Relaxed structures: amorphous SiO2/HfO2 with an oxide layer of 75% Pa and 25% Li

Each slab has the added oxide between SiO2 below and HfO2 above. Learned potentials melted, quenched and relaxed it. DFT then relaxed only its middle, for up to 12 steps.

A slab (Hf24Li2O112Pa6Si24), relaxed in r2SCAN:
168
Lattice="10.5 0 0 0 10.5 0 0 0 29" pbc="T T F"
O 3.506 0.895 5.069
O 6.03 0.002 5.196
O 0.724 1.404 5.219
O 8.492 1.073 5.297
O 3.828 8.836 5.508
Si 4.524 10.298 5.732
Si 2.151 1.126 5.952
Si 7.138 0.727 6.142
Si 9.848 1.529 6.076
O 7.426 4.479 6.125
O 1.508 7.546 6.069
O 4.62 3.964 6.181
O 1.972 4.996 6.278
O 9.909 5.659 6.359
O 9.697 3.078 6.483
Si 2.565 8.672 6.552
O 6.497 2.115 6.712
Si 0.924 6.165 6.743
O 1.912 10.171 6.673
O 2.488 2.455 6.848
Si 6.124 3.7 6.784
Si 3.104 3.962 6.848
Si 8.919 4.444 6.831
O 7.571 10.186 7.325
O 4.598 0.019 7.37
O 9.974 0.565 7.389
O 3.237 8.404 8.026
Si 8.942 10.105 8.207
O 6.092 4.233 8.327
O 3.309 4.565 8.313
O 0.801 6.593 8.312
O 8.658 4.427 8.449
O 9.435 8.549 8.442
Si 4.135 9.627 8.655
Si 4.743 4.726 9.159
Si 10.428 7.55 9.243
O 4.923 6.298 9.383
O 5.177 8.799 9.588
O 3.413 0.141 9.687
O 8.654 0.105 9.726
Si 8.829 5.055 9.932
O 9.72 6.399 10.12
O 0.817 8.565 10.12
Si 4.728 7.483 10.442
O 4.723 4.014 10.601
O 9.501 3.814 10.692
O 7.478 5.606 10.688
O 8.012 8.281 10.897
O 3.264 7.357 11.125
Si 8.435 9.816 11.13
Si 3.36 0.349 11.333
O 3.603 1.95 11.616
Si 7.349 6.97 11.58
Si 0.833 9.249 11.576
O 1.743 0.077 11.677
O 5.761 7.311 11.706
Si 4.741 3.06 11.903
O 7.314 0.043 12.014
O 9.851 9.829 11.959
O 6.228 2.456 12.117
Si 9.728 3.373 12.217
O 4.298 9.929 12.168
O 8.838 2.043 12.518
O 0.74 2.887 12.461
Si 2.52 7.097 12.56
O 1.24 8.115 12.639
O 1.994 5.582 12.748
Si 7.33 1.481 12.762
Li 0.198 0.99 12.97
O 9.193 4.583 13.124
O 7.903 6.806 13.088
Li 4.945 8.615 13.138
O 4.315 3.865 13.275
O 3.495 7.485 13.792
Pa 2.171 3.779 13.915
Si 8.284 5.529 14.031
O 7.153 1.239 14.342
O 2.917 1.577 14.339
O 6.904 4.797 14.489
O 10.446 0.608 14.903
O 0.425 3.719 14.919
O 3.15 5.321 15.423
O 9.013 5.997 15.389
O 2.741 9.434 15.609
Pa 5.258 4.889 15.762
Hf 2.954 7.39 15.751
O 5.195 6.935 15.862
O 0.949 7.586 15.872
O 9.046 8.98 15.939
O 5.911 9.959 16.001
Pa 3.626 0.933 16.061
Pa 7.836 0.444 16.193
Hf 0.274 2.161 16.189
Hf 0.658 9.658 16.161
O 2.32 2.979 16.316
O 8.777 2.56 16.381
O 5.092 2.893 16.46
O 1.66 0.694 17.035
Pa 9.477 7.189 17.054
O 9.747 0.498 17.447
O 7.319 6.985 17.643
O 3.685 7.555 17.773
Pa 5.614 8.479 17.756
O 4.204 10.362 17.848
O 0.825 5.623 17.894
O 7.027 4.379 18.048
O 4.003 4.847 18.03
O 7.029 1.761 18.085
O 0.272 2.958 18.142
Hf 2.072 3.919 18.068
O 0.195 8.771 18.087
O 7.342 9.688 18.08
Hf 8.731 3.011 18.449
Hf 5.364 3.132 18.645
O 3.373 2.338 18.752
O 9.2 6.766 19.29
Hf 10.45 10.464 19.356
Hf 7.327 5.821 19.498
O 5.621 7.07 19.571
Hf 7.195 0.43 19.708
Hf 3.759 0.549 19.692
O 8.994 1.534 19.747
Hf 3.842 6.158 19.656
Hf 0.615 6.218 19.807
O 5.516 1.725 20.047
O 8.789 4.343 20.02
O 2.01 4.603 20.048
O 2.204 7.261 20.023
O 5.431 9.691 20.025
O 1.919 10.238 19.99
O 5.465 4.542 20.126
O 8.909 9.565 20.171
O 7.219 5.629 21.747
O 0.228 0.381 21.755
O 3.723 0.379 21.759
O 7.227 0.38 21.76
O 0.229 5.629 21.751
O 3.715 5.63 21.751
O 7.23 3.104 21.949
O 0.223 8.355 21.946
O 7.224 8.353 21.943
O 0.229 3.103 21.953
O 3.726 3.103 21.951
O 3.722 8.354 21.952
Hf 1.977 4.221 22.239
Hf 5.476 4.219 22.233
Hf 8.98 4.218 22.236
Hf 1.972 9.471 22.239
Hf 5.474 9.471 22.243
Hf 8.975 9.471 22.239
Hf 0.228 1.632 23.343
Hf 3.728 1.634 23.342
Hf 7.229 1.636 23.342
Hf 0.222 6.885 23.336
Hf 3.72 6.881 23.336
Hf 7.221 6.884 23.332
O 1.975 0.34 23.714
O 5.477 0.341 23.716
O 8.982 0.341 23.712
O 1.973 5.591 23.713
O 5.47 5.59 23.702
O 8.973 5.593 23.703
O 1.979 2.783 23.77
O 5.48 2.783 23.762
O 8.978 2.784 23.769
O 1.969 8.034 23.766
O 5.474 8.031 23.764
O 8.97 8.033 23.763

A slab (Hf24Li2O112Pa6Si24), relaxed in r2SCAN:
168
Lattice="10.5 0 0 0 10.5 0 0 0 29" pbc="T T F"
O 4.682 3.587 5.323
O 3.889 1.062 5.407
O 7.399 4.626 5.435
O 5.248 6.187 5.4
O 4.439 8.883 5.497
O 0.279 1.008 5.84
O 2.062 2.992 5.76
Si 5.783 4.693 5.818
Si 3.622 2.554 6.046
O 9.86 3.636 6.011
O 8.658 9.953 6.096
O 9.553 6.292 6.169
Si 5.192 7.603 6.195
Si 4.602 10.347 6.204
Si 0.587 2.57 6.332
Si 8.778 4.847 6.335
O 6.201 0.14 6.372
O 6.732 8.081 6.472
O 0.325 8.695 6.607
Si 10.162 10.208 6.637
Si 7.301 9.563 6.875
Si 10.303 7.266 7.26
O 5.727 4.439 7.411
O 4.367 7.405 7.565
O 3.867 2.398 7.666
O 4.069 10.345 7.75
O 0.714 2.523 7.947
O 8.222 4.952 7.882
O 1.017 6.368 7.876
O 10.142 0.188 8.191
O 9.318 7.638 8.505
O 7.586 9.566 8.477
Si 6.739 4.906 8.568
Si 4.22 1.172 8.692
Si 10.347 1.604 8.958
Si 4.479 6.776 9.039
O 5.9 6.066 9.238
O 8.997 2.392 9.263
O 5.657 1.204 9.427
O 3.141 5.918 9.371
Si 1.518 6.135 9.421
Si 8.434 8.603 9.477
O 3.145 1.417 9.846
O 6.874 3.833 9.768
O 4.687 8.016 10.093
O 0.747 4.942 10.239
O 1.147 7.466 10.238
O 0.618 1.236 10.326
O 7.35 7.78 10.341
Si 8.094 3.027 10.423
O 9.24 9.434 10.614
O 2.395 9.628 10.618
Si 2.086 0.696 10.788
Si 6.063 0.998 10.992
Si 5.979 8.314 11.041
O 7.472 1.798 11.276
O 6.191 9.918 11.304
O 8.914 4.088 11.366
Si 1.772 8.368 11.418
Si 10.481 4.627 11.655
O 5.044 1.687 12.026
Si 9.547 9.357 12.219
O 2.762 7.503 12.334
O 2.193 1.038 12.351
O 0.621 3.356 12.394
O 0.621 8.998 12.367
O 5.801 7.589 12.467
O 10.334 5.973 12.57
O 8.776 8.07 12.911
O 9.314 0.269 12.986
O 4.548 5.049 13.062
Li 8.198 4.126 13.259
Pa 0.747 1.662 13.749
Pa 4.712 3.031 13.666
Si 9.561 6.824 13.772
Pa 4.171 6.978 13.84
Li 7.062 8.053 13.8
O 2.61 3.002 14.113
O 4.316 9.072 14.235
O 9.277 2.824 14.315
O 6.744 3.426 14.277
O 8.365 5.84 14.31
O 1.631 0.091 14.924
O 10.285 7.732 14.918
Pa 7.84 0.925 15.044
O 0.474 4.92 15.043
O 5.029 1.295 15.077
O 7.077 9.492 15.11
O 6.048 6.914 15.342
O 3.019 6.07 15.436
Si 9.978 3.749 15.518
O 9.694 0.345 15.563
O 4.633 3.942 15.716
Hf 2.268 4.15 15.825
Pa 3.654 10.222 15.777
O 0.645 2.69 15.958
Pa 6.937 5.027 15.983
O 2.415 8.513 16.073
Hf 0.384 9.189 16.183
O 8.784 4.098 16.529
O 2.996 2.228 16.626
O 6.996 1.601 16.743
Hf 6.842 8.336 16.836
Hf 5.09 2.435 17.138
O 4.949 8.902 17.181
O 7.787 6.555 17.35
O 8.495 9.445 17.38
Hf 2.724 7.024 17.474
O 1.749 5.18 17.56
O 1.307 10.463 17.736
O 6.19 4.054 17.782
O 0.714 7.919 17.803
O 4.332 0.606 17.859
O 4.484 6.183 17.867
Hf 2.358 1.609 18.453
O 4.01 3.04 18.817
O 0.974 2.825 19.029
O 6.761 8.35 19.014
O 2.968 8.377 19.069
Hf 4.79 4.861 19.279
Hf 4.694 9.63 19.261
Hf 1.081 4.677 19.422
Hf 8.19 6.717 19.358
Hf 0.967 9.226 19.385
Hf 8.233 9.917 19.354
O 9.464 8.267 19.663
O 10.017 0.244 19.831
O 6.38 0.268 19.824
O 9.845 5.594 19.793
O 2.911 0.291 19.906
O 2.876 5.519 19.899
O 6.504 5.741 19.931
O 1.161 4.329 21.523
O 4.66 4.329 21.522
O 8.155 4.331 21.525
O 1.171 9.579 21.519
O 4.672 9.579 21.523
O 8.166 9.581 21.52
O 1.164 1.609 21.712
O 4.665 1.607 21.72
O 8.164 1.611 21.716
O 1.165 6.858 21.717
O 4.667 6.858 21.719
O 8.166 6.859 21.718
Hf 2.914 0.495 22.003
Hf 6.415 0.494 22.006
Hf 9.914 0.496 21.998
Hf 2.915 5.745 22.003
Hf 6.414 5.744 22.007
Hf 9.914 5.745 22.005
Hf 1.161 3.08 23.106
Hf 4.661 3.082 23.108
Hf 8.161 3.081 23.109
Hf 1.168 8.333 23.105
Hf 4.669 8.332 23.109
Hf 8.168 8.332 23.106
O 2.909 1.937 23.528
O 6.413 1.934 23.534
O 9.914 1.933 23.529
O 2.91 4.38 23.48
O 6.405 4.377 23.483
O 9.907 4.376 23.479
O 2.917 7.188 23.528
O 6.419 7.184 23.534
O 9.918 7.186 23.533
O 2.919 9.63 23.48
O 6.42 9.628 23.482
O 9.917 9.628 23.472

A slab (Hf24Li2O112Pa6Si24), relaxed in r2SCAN:
168
Lattice="10.5 0 0 0 10.5 0 0 0 29" pbc="T T F"
O 6.337 0.711 5.14
O 6.951 3.549 5.07
O 4.456 2.57 5.441
O 8.089 6.135 5.396
O 9.718 8.455 5.453
Si 6.037 2.273 5.582
O 7.079 8.586 5.622
O 1.895 8.942 5.604
O 0.237 0.528 5.747
Si 7.242 4.876 6.043
Si 8.378 7.651 5.988
Si 0.393 9.435 6.046
O 2.039 2.406 6.077
O 3.613 6.975 6.132
O 4.548 9.423 6.112
Si 6.135 9.835 6.061
O 5.799 5.492 6.436
Si 3.227 8.515 6.459
O 9.952 2.892 6.568
Si 0.662 1.818 6.653
Si 3.451 2.865 6.696
O 3.433 4.455 6.979
Si 4.321 5.8 7.002
O 6.229 2.314 7.179
O 8.01 4.345 7.387
O 8.595 7.397 7.575
O 6.647 10.227 7.559
O 0.296 9.447 7.659
Si 8.977 3.139 7.851
O 2.76 8.645 8.033
O 3.767 2.085 8.114
Si 6.831 1.205 8.18
O 0.946 1.65 8.264
O 8.358 1.677 8.282
O 4.397 6.359 8.499
Si 1.286 8.733 8.721
O 0.512 7.299 8.897
Si 9.317 7.556 9.037
O 9.925 3.614 9.097
O 2.158 3.754 9.317
Si 0.817 2.852 9.362
Si 3.61 2.994 9.465
O 6.275 0.86 9.686
O 4.8 4.045 9.665
O 8.718 8.916 9.733
Li 9.652 0.059 9.854
Si 4.921 5.66 9.886
O 8.918 6.297 9.941
O 1.308 9.601 10.078
O 6.427 5.976 10.322
O 3.508 2.074 10.802
O 0.811 2.196 10.841
O 3.902 6.161 11.023
Si 7.835 6.178 11.125
O 5.295 8.384 11.11
O 8.499 0.783 11.177
Pa 6.852 9.798 11.214
Si 2.185 1.881 11.746
Si 1.632 9.398 11.679
O 8.267 4.83 11.923
O 0.762 5.791 11.909
Si 4.163 7.496 11.908
O 2.788 8.328 11.92
O 7.84 7.529 12.089
O 2.053 0.367 12.191
Li 5.244 2.59 12.418
O 0.265 8.987 12.402
Si 8.398 1.337 12.733
O 7.066 2.257 12.805
O 2.045 3.046 12.839
Pa 0.068 4.318 12.752
O 5.506 10.396 12.79
O 5.587 4.493 12.957
O 9.54 2.408 13.201
O 4.593 6.982 13.397
O 8.269 10.293 13.359
O 3.98 1.825 13.733
Hf 7.453 4.108 13.738
Pa 9.376 8.317 13.842
Si 4.538 0.308 14.098
Si 5.08 5.569 14.081
O 9.216 5.222 14.252
O 3.267 9.77 14.286
O 0.589 7.13 14.554
Hf 2.852 3.2 14.81
O 1.042 4.149 14.885
O 3.91 4.819 14.907
O 6.497 5.641 14.929
O 7.592 2.938 15.337
O 0.018 9.527 15.318
O 5.267 0.509 15.514
O 8.541 7.818 15.623
Pa 1.97 8.639 15.644
Hf 10.487 5.612 16.007
O 2.754 6.995 16.478
O 5.635 7.63 16.471
O 2.986 2.213 16.564
O 8.73 0.493 16.728
Hf 7.254 6.511 16.839
O 3.664 9.426 16.848
O 8.793 4.986 16.879
Pa 8.345 2.483 17.125
O 0.295 7.27 17.203
Hf 9.566 9.237 17.32
Hf 4.51 0.893 17.353
O 1.257 4.805 17.508
Si 4.785 8.447 17.531
O 6.273 1.88 17.74
O 1.062 9.583 17.82
O 6.202 5.546 18.142
O 8.07 8.043 18.123
O 10.468 2.191 18.2
O 5.768 9.581 18.212
Hf 2.073 6.542 18.371
Pa 2.128 3.148 18.689
O 4.02 7.551 18.692
O 4.168 2.547 18.909
O 3.482 0.18 18.999
O 3.255 5.094 19.198
O 8.112 2.587 19.312
O 9.035 10.226 19.275
Hf 7.187 9.213 19.616
Hf 2.018 9.607 19.579
Hf 6.006 2.343 19.744
Hf 5.139 5.895 19.742
Hf 9.749 1.565 19.936
O 1.566 7.637 19.974
O 1.048 3.675 20.235
O 6.51 0.502 20.337
O 1.053 0.67 20.299
O 6.332 7.515 20.281
O 6.105 4.195 20.356
O 4.949 2.288 21.939
O 10.2 2.287 21.932
O 4.95 5.787 21.94
O 10.2 5.788 21.934
O 4.951 9.287 21.939
O 10.201 9.287 21.934
O 2.228 2.282 22.134
O 7.476 2.283 22.135
O 2.228 5.783 22.133
O 7.476 5.783 22.134
O 2.229 9.283 22.131
O 7.478 9.282 22.135
Hf 1.116 0.532 22.418
Hf 6.365 0.531 22.424
Hf 1.115 4.033 22.417
Hf 6.364 4.033 22.423
Hf 1.115 7.532 22.417
Hf 6.364 7.533 22.423
Hf 3.7 2.281 23.524
Hf 8.953 2.282 23.518
Hf 3.7 5.782 23.523
Hf 8.952 5.782 23.519
Hf 3.7 9.281 23.522
Hf 8.953 9.281 23.521
O 2.555 0.532 23.946
O 4.996 0.534 23.895
O 7.808 0.532 23.946
O 10.247 0.536 23.891
O 2.555 4.033 23.945
O 4.996 4.034 23.897
O 7.807 4.033 23.945
O 10.247 4.034 23.889
O 2.554 7.532 23.944
O 4.996 7.535 23.897
O 7.807 7.532 23.948
O 10.248 7.535 23.891

A slab (Hf24Li2O112Pa6Si24), relaxed in r2SCAN:
168
Lattice="10.5 0 0 0 10.5 0 0 0 29" pbc="T T F"
O 7.549 8.555 5.092
O 10.416 8.448 5.228
O 9.002 6.321 5.273
O 5.518 10.246 5.436
O 6.22 2.295 5.623
Si 8.935 7.883 5.633
O 3.552 1.296 5.733
O 8.865 1.651 5.816
O 2.268 9.375 5.845
O 2.024 6.709 5.885
O 0.997 1.225 5.961
O 0.493 4.634 6.031
Si 5.123 1.172 6.113
O 8.237 4.099 6.083
Si 1.264 8.144 6.132
Si 6.49 9.203 6.17
Si 7.66 2.62 6.335
Si 9.44 5.14 6.301
Si 2.34 0.419 6.367
Si 10.136 1.412 6.786
Si 1.809 5.321 6.752
O 5.609 8.139 7.026
O 3.163 4.462 7.054
O 8.773 8.165 7.241
O 7.305 10.165 7.219
O 9.89 0.076 7.665
O 0.75 8.021 7.681
O 5.156 1.197 7.751
O 10.246 2.674 7.815
O 9.471 5.821 7.779
O 7.465 2.416 7.939
Si 8.641 9.618 7.943
O 2.434 0.303 7.977
O 1.423 5.681 8.305
Si 4.047 4.688 8.446
O 5.323 3.706 8.451
O 4.529 6.225 8.457
Si 0.167 6.698 8.477
Si 5.025 7.752 8.502
Si 6.013 2.256 8.648
O 3.753 8.69 8.918
Si 2.739 9.915 9.284
Si 10.096 2.719 9.499
O 6.285 7.787 9.542
O 8.852 9.553 9.535
O 3.313 4.291 9.812
O 1.24 9.564 9.821
O 0.824 3.586 10.028
O 10.225 7.113 9.96
O 6.191 1.614 10.088
O 8.76 3.415 10.128
O 10.209 1.229 10.174
Si 10.268 10.122 10.225
O 3.463 0.278 10.43
O 7.249 5.492 10.632
Si 2.179 3.846 10.859
Si 6.779 7.022 10.904
Si 7.992 4.215 11.328
Si 9.767 7.704 11.411
O 8.132 7.727 11.528
O 2.583 2.467 11.598
O 10.042 9.332 11.647
Si 6.288 1.772 11.68
Si 3.298 1.053 11.843
O 6.728 3.322 11.961
O 1.988 4.988 11.966
O 5.627 7.238 11.991
O 4.839 1.37 12.335
Li 8.007 9.571 12.415
O 7.279 0.802 12.464
O 0.025 6.891 12.533
O 8.852 4.486 12.658
O 2.522 0.17 12.933
Pa 1.035 5.51 13.791
Hf 5.668 7.571 13.95
O 6.805 9.158 13.962
O 6.603 5.799 14.138
O 3.717 7.843 14.234
O 1.015 3.662 14.279
Pa 6.289 0.655 14.626
O 5.441 2.677 14.647
Pa 7.612 4.14 14.617
Hf 2.601 9.531 14.6
O 0.804 8.397 14.795
O 8.047 2.25 14.893
O 4.378 0.012 15.038
O 9.706 5.746 15.036
Li 1.176 2.027 15.154
O 3.019 5.425 15.275
O 1.365 0.193 15.993
Pa 4.101 3.595 16.14
O 5.563 7.541 16.175
O 6.135 4.307 16.361
O 8.482 7.748 16.445
Si 9.26 6.306 16.481
Hf 3.699 6.909 16.506
O 2.615 8.518 16.497
O 6.887 0.167 16.624
O 2.543 2.412 16.717
Hf 0.628 8.76 16.706
O 8.332 5.081 16.951
O 0.015 6.679 17.525
O 4.051 5.173 17.629
O 10.004 10.091 17.762
Hf 1.288 1.095 17.893
Pa 6.856 8.252 17.879
O 0.061 2.62 17.969
O 5.141 2.637 18.013
O 5.096 9.769 18.141
Hf 6.85 4.368 18.308
Hf 6.438 0.993 18.433
O 6.207 6.334 18.517
O 3.363 7.436 18.606
O 1.786 9.611 18.595
O 7.761 2.483 18.727
O 8.475 7.717 19.183
O 7.627 10.066 19.217
O 2.809 1.286 19.282
O 8.454 4.797 19.499
Hf 9.586 2.952 19.604
Hf 4.366 6.028 19.631
Hf 9.886 6.239 19.626
Pa 3.618 9.499 19.551
Hf 9.547 9.627 19.65
Hf 4.003 2.827 19.781
O 3.073 4.514 19.949
O 10.447 0.987 20.083
O 5.642 4.326 20.075
O 5.342 1.039 20.174
O 0.321 4.509 20.17
O 0.282 8.005 20.197
O 5.236 8.03 20.198
O 4.273 2.737 21.807
O 9.525 2.74 21.797
O 4.274 6.234 21.807
O 9.526 6.233 21.797
O 4.278 9.734 21.805
O 9.529 9.732 21.797
O 1.553 2.728 21.999
O 6.8 2.733 22.002
O 1.553 6.228 22.001
O 6.802 6.231 22.003
O 1.555 9.729 21.996
O 6.803 9.731 21.998
Hf 0.443 0.978 22.281
Hf 5.69 0.981 22.291
Hf 0.44 4.479 22.284
Hf 5.688 4.482 22.292
Hf 0.443 7.978 22.282
Hf 5.691 7.982 22.29
Hf 3.024 2.728 23.391
Hf 8.278 2.732 23.385
Hf 3.025 6.228 23.391
Hf 8.279 6.23 23.386
Hf 3.025 9.728 23.388
Hf 8.279 9.73 23.383
O 1.878 0.976 23.812
O 4.321 0.981 23.762
O 7.133 0.981 23.812
O 9.573 0.984 23.751
O 1.878 4.476 23.814
O 4.319 4.482 23.765
O 7.131 4.481 23.815
O 9.571 4.484 23.758
O 1.878 7.98 23.813
O 4.321 7.98 23.762
O 7.133 7.983 23.813
O 9.573 7.98 23.753

A slab (Hf24Li2O112Pa6Si24), relaxed in r2SCAN:
168
Lattice="10.5 0 0 0 10.5 0 0 0 29" pbc="T T F"
O 5.884 4.93 5.101
O 6.747 2.186 5.187
O 7.482 9.965 5.253
O 4.007 6.961 5.385
O 6.456 7.503 5.399
O 4.28 2.982 5.55
O 2.08 8.963 5.593
O 2.395 1.121 5.669
O 1.597 6.34 5.722
Si 5.82 3.424 5.756
O 1.711 3.65 5.753
Si 5.43 6.338 5.828
Si 7.099 0.85 6.053
Si 2.645 7.499 6.075
O 8.898 7.745 6.111
Si 7.484 8.54 6.065
Si 2.865 2.581 6.19
O 9.919 5.189 6.172
Si 1.023 4.974 6.364
Si 1.762 10.338 6.424
O 0.201 0.15 6.753
O 5.765 0.5 6.953
Si 9.241 6.435 7.002
O 8.332 1.097 7.073
O 6.34 3.605 7.297
O 5.428 6.012 7.443
O 7.07 8.876 7.613
O 7.943 5.783 7.693
O 2.886 7.628 7.679
O 3.097 2.569 7.789
Si 9.657 0.679 7.883
O 2.472 10.2 7.867
O 1.308 4.886 7.966
Si 6.574 5.019 8.08
O 10.321 6.966 8.123
Si 6.027 9.979 8.203
Si 3.154 8.936 8.601
O 10.076 2.051 8.678
O 4.735 9.194 8.731
O 9.277 10.007 8.904
Si 0.574 5.844 9.072
O 6.605 0.296 9.449
Si 3.349 2.627 9.383
O 6.398 4.991 9.677
O 4.307 1.427 9.895
O 3.988 4.008 9.898
O 9.921 5.048 9.933
Li 7.803 7.548 9.891
Si 0.424 1.858 10.094
O 1.894 2.457 10.064
O 2.729 8.867 10.145
O 1.559 6.445 10.179
O 4.364 6.525 10.488
Si 9.465 10.028 10.523
O 0.404 0.321 10.618
Si 5.715 1.032 10.612
Si 5.011 5.063 10.592
O 9.023 8.559 10.968
O 6.512 2.338 11.14
O 6.433 7.999 11.141
O 10.053 2.722 11.165
O 8.455 0.448 11.441
Si 10.038 4.347 11.411
Pa 4.18 8.328 11.629
Si 1.393 6.336 11.812
O 5.515 10.477 11.825
O 0.953 4.78 12.066
O 5.343 4.779 12.143
O 8.734 4.408 12.34
O 0.244 7.256 12.42
O 2.666 6.923 12.645
Pa 7.463 8.968 12.614
Pa 7.997 2.343 12.658
O 2.891 9.538 13.131
O 5.291 8.487 13.431
O 10.179 9.607 13.456
Si 5.411 4.406 13.733
O 9.757 1.842 13.877
O 6.582 3.256 13.868
Hf 1.203 8.308 13.862
O 7.873 0.225 14.03
O 4.016 3.73 14.178
O 7.804 7.701 14.157
Si 9.509 0.252 14.366
O 5.713 5.68 14.662
Li 9.209 6.213 14.711
Pa 4.167 9.973 14.882
O 0.386 7.121 15.176
O 1.955 2.657 15.333
O 2.576 8.744 15.547
Si 3.145 3.791 15.559
O 10.245 4.481 15.614
Hf 6.518 7.131 15.719
O 10.166 0.231 15.804
O 2.545 5.271 15.821
O 5.518 8.95 15.921
Pa 0.01 2.476 16.149
O 8.191 6.318 16.356
O 3.378 0.505 16.51
O 8.564 2.429 16.584
Hf 0.829 5.826 16.612
O 3.971 3.271 16.843
O 1.384 3.652 17.836
O 6.199 6.991 17.773
O 1.037 7.568 17.825
Pa 2.277 9.389 17.817
O 1.071 0.909 17.922
O 6.108 0.959 17.955
Hf 2.884 2.148 18.106
O 6.975 4.069 18.325
Hf 7.935 5.922 18.308
Hf 7.714 2.024 18.374
O 9.981 5.41 18.351
O 3.728 8.239 18.543
O 8.776 0.361 18.884
O 3.38 0.276 19.058
O 8.726 7.503 19.28
O 9.475 2.726 19.401
O 4.165 2.613 19.518
Hf 0.449 4.039 19.624
O 4.235 5.685 19.564
Hf 0.084 7.43 19.634
Hf 5.281 7.4 19.555
Hf 5.282 0.608 19.676
Hf 10.452 0.804 19.666
Hf 5.433 4.165 19.693
O 0.93 9.355 19.874
O 1.46 2.323 20.146
O 6.069 9.296 20.109
O 6.624 2.231 20.207
O 1.211 5.838 20.231
O 6.736 5.878 20.168
O 0.111 0.593 21.803
O 5.363 0.591 21.805
O 0.108 4.081 21.813
O 5.358 4.08 21.807
O 0.11 7.579 21.802
O 5.361 7.581 21.8
O 2.636 0.584 21.994
O 7.886 0.587 22.001
O 2.632 4.08 22.007
O 7.883 4.084 22.01
O 2.632 7.577 21.991
O 7.883 7.585 21.998
Hf 1.516 2.331 22.293
Hf 6.768 2.335 22.295
Hf 1.516 5.828 22.292
Hf 6.768 5.833 22.289
Hf 1.52 9.331 22.28
Hf 6.771 9.335 22.288
Hf 4.102 0.58 23.384
Hf 9.355 0.585 23.388
Hf 4.103 4.079 23.39
Hf 9.352 4.083 23.396
Hf 4.101 7.578 23.379
Hf 9.352 7.584 23.385
O 0.144 9.335 23.747
O 0.144 2.33 23.767
O 2.953 2.326 23.819
O 5.392 2.333 23.764
O 8.204 2.333 23.823
O 0.142 5.835 23.764
O 2.953 5.833 23.816
O 5.392 5.832 23.756
O 8.202 5.839 23.818
O 2.953 9.328 23.805
O 5.391 9.332 23.752
O 8.205 9.334 23.816
